Relaxed crystal structures

Ta2N3 (Pnma), relaxed in PBEsol:
{"group": "Pnma", "cell": {"a": 8.163, "b": 2.972, "c": 8.088}, "sites": [["Ta", "4c", 0.0206, 0.25, 0.1871], ["Ta", "4c", 0.1946, 0.25, 0.5047], ["N", "4c", 0.121, 0.25, 0.9505], ["N", "4c", 0.2793, 0.25, 0.2015], ["N", "4c", 0.4539, 0.25, 0.8751]]}
